Relaxed structures: Fm-3m NdSe(100) on F-43m GaSb(110)

3 cells of NdSe(100) on 2 of GaSb(110), with [011] along [1-10]; the film is strained by +2.6% and −3.3% in the plane and +0.3% along its normal. The learned potential PET-MAD placed the film on the substrate, for up to three pairs of terminations. DFT then relaxed up to 6 Å on each side of the interface, with the rest of the substrate held and the rest of the film rigid, and the same atoms of each slab alone.

The interface (22 Ga, 12 Nd, 22 Sb and 12 Se atoms), relaxed in r2SCAN+rVV10:
68
Lattice="4.3202 0 0 0 12.2194 0 0 0 48" pbc="T T F"
Sb 2.155 1.736 6.778
Sb 2.155 7.846 6.778
Ga 4.313 0.458 7.557
Ga 4.313 6.568 7.557
Ga 2.165 3.026 9.115
Ga 2.165 9.136 9.115
Sb 0.003 4.568 9.243
Sb 0.003 10.677 9.243
Ga 0.003 0.015 11.386
Sb 2.163 1.552 11.35
Ga 0.003 6.124 11.386
Sb 2.163 7.662 11.35
Ga 2.16 3.055 13.532
Sb 0 4.582 13.532
Ga 2.16 9.165 13.532
Sb 0 10.692 13.532
Ga 0 0 15.692
Sb 2.16 1.527 15.692
Ga 0 6.11 15.692
Sb 2.16 7.637 15.692
Ga 2.16 3.055 17.852
Sb 0 4.582 17.852
Ga 2.16 9.165 17.852
Sb 0 10.692 17.852
Ga 0 0 20.012
Sb 2.16 1.527 20.012
Ga 0 6.11 20.012
Sb 2.16 7.637 20.012
Ga 2.16 3.055 22.172
Sb 0 4.582 22.172
Ga 2.16 9.165 22.172
Sb 0 10.692 22.172
Sb 2.157 1.402 24.273
Ga 4.317 6.239 24.252
Sb 2.157 7.758 24.403
Ga 4.317 12.09 24.442
Ga 2.155 3.159 26.176
Sb 4.315 4.635 26.293
Ga 2.155 9.166 26.718
Sb 4.316 10.775 26.827
Sb 2.155 2.097 28.595
Ga 4.314 5.654 28.726
Sb 2.154 7.357 28.8
Ga 4.315 0.438 28.876
Nd 2.153 4.547 30.813
Nd 2.152 0.446 31.283
Nd 2.153 8.477 31.76
Se 4.313 10.525 31.847
Se 4.313 2.541 31.897
Se 4.313 6.437 32
Se 2.153 0.407 34.684
Nd 4.313 2.453 34.805
Se 2.153 4.471 34.791
Se 2.153 8.547 34.799
Nd 4.313 10.593 34.846
Nd 4.313 6.494 34.892
Nd 2.151 0.393 37.819
Se 4.311 2.43 37.782
Nd 2.151 4.466 37.819
Se 4.311 6.504 37.782
Nd 2.151 8.539 37.819
Se 4.311 10.577 37.782
Nd 4.309 2.432 40.698
Nd 4.309 6.505 40.698
Nd 4.309 10.579 40.698
Se 2.149 0.397 41.019
Se 2.149 4.47 41.019
Se 2.149 8.543 41.019

The strained slab of Fm-3m NdSe(100) alone (12 Nd and 12 Se atoms), relaxed in r2SCAN+rVV10:
24
Lattice="4.3202 0 0 0 12.2194 0 0 0 23.04" pbc="T T F"
Se 4.312 2.469 6.918
Se 4.312 6.542 6.918
Se 4.312 10.616 6.918
Nd 2.152 0.433 7.292
Nd 2.152 4.505 7.292
Nd 2.152 8.579 7.292
Nd 4.313 2.469 9.993
Nd 4.313 6.541 9.992
Nd 4.313 10.614 9.993
Se 2.153 0.431 10.137
Se 2.153 4.505 10.137
Se 2.153 8.577 10.137
Se 4.314 2.467 13.017
Se 4.314 6.54 13.017
Se 4.314 10.613 13.017
Nd 2.154 0.429 13.055
Nd 2.154 4.502 13.055
Nd 2.154 8.575 13.055
Nd 4.312 2.469 15.933
Nd 4.312 6.542 15.933
Nd 4.312 10.615 15.933
Se 2.152 0.433 16.254
Se 2.152 4.506 16.254
Se 2.152 8.579 16.254
